Relaxed point defects in Rh2As (Pnma)

Each is one defect in a periodic cell, named by the atoms that it adds and removes. Nearby atoms may have rearranged, and its site needn't be the most stable one. Unless it was free, the lattice is the bulk crystal's, which may come from another functional.

One interstitial As atom (As25Rh48), relaxed in r2SCAN with the lattice free:
73
Lattice="-6.024 0.1033 7.3438 0.1953 0.1154 14.8486 -0.0881 11.7659 0.0917" pbc="T T T"
Rh -0.069 0.94 0.917
Rh -0.94 6.866 3.213
Rh -0.728 10.811 3.205
Rh -1.013 3.04 3.278
As -1.674 0.974 4.455
As -1.768 4.965 4.646
As -1.737 8.865 4.553
Rh -3.376 3.002 5.018
Rh -3.337 6.881 5.042
Rh -3.285 10.802 4.959
Rh -0.093 10.853 6.34
As -4.499 1.064 6.403
Rh -0.05 2.986 6.469
Rh -0.072 6.852 6.534
As -4.538 8.875 6.519
As -4.573 4.947 6.628
Rh -2.124 1.043 6.758
Rh -2.156 8.848 6.879
Rh -2.212 4.904 6.976
Rh -3.86 10.836 8.024
Rh -3.889 6.947 8.124
Rh -3.859 2.87 8.217
As -1.395 10.764 8.347
As -1.429 3.011 8.437
As -1.482 6.844 8.451
Rh -6.001 8.907 8.461
Rh -5.842 4.945 8.674
Rh -2.188 0.945 9.577
As -4.433 0.615 9.818
Rh -2.42 8.802 9.79
Rh -2.65 4.921 9.942
As -4.509 9.802 10.116
As -4.611 3.411 10.423
As -4.551 6.782 10.38
Rh -0.688 10.746 10.718
Rh -0.76 2.956 10.809
Rh -0.72 6.855 10.762
Rh -5.339 1.325 11.816
As -1.351 0.88 11.932
Rh -5.417 5.095 11.888
Rh -3.471 11.103 11.933
Rh -5.411 8.789 11.965
As -1.409 8.813 12.035
As -1.469 4.934 12.09
Rh -3.255 6.931 12.386
Rh -3.365 3.258 12.506
Rh 0.096 3.016 13.718
Rh 0.067 6.948 13.749
Rh -0.023 10.867 13.652
As -4.468 1.14 13.996
Rh -2.095 1.139 14.111
As -4.437 5.039 14.093
As -4.482 8.933 14.098
Rh -2.083 8.911 14.259
Rh -1.983 5.016 14.391
Rh -3.745 6.987 15.447
Rh -3.777 10.896 15.372
Rh -3.704 3.06 15.451
As -1.402 10.841 15.71
As -1.318 3.065 15.752
As -1.347 6.961 15.752
Rh -5.59 1.079 16.104
Rh -5.803 5.001 16.128
Rh -5.775 8.928 16.117
Rh -2.514 1.046 17.149
Rh -2.732 5.063 17.349
Rh -2.598 8.998 17.26
As -4.38 3.144 17.717
As -4.352 6.985 17.737
As -4.33 10.911 17.683
Rh -4.937 1.109 18.934
Rh -5.07 5.052 19.149
Rh -4.997 8.947 19.055
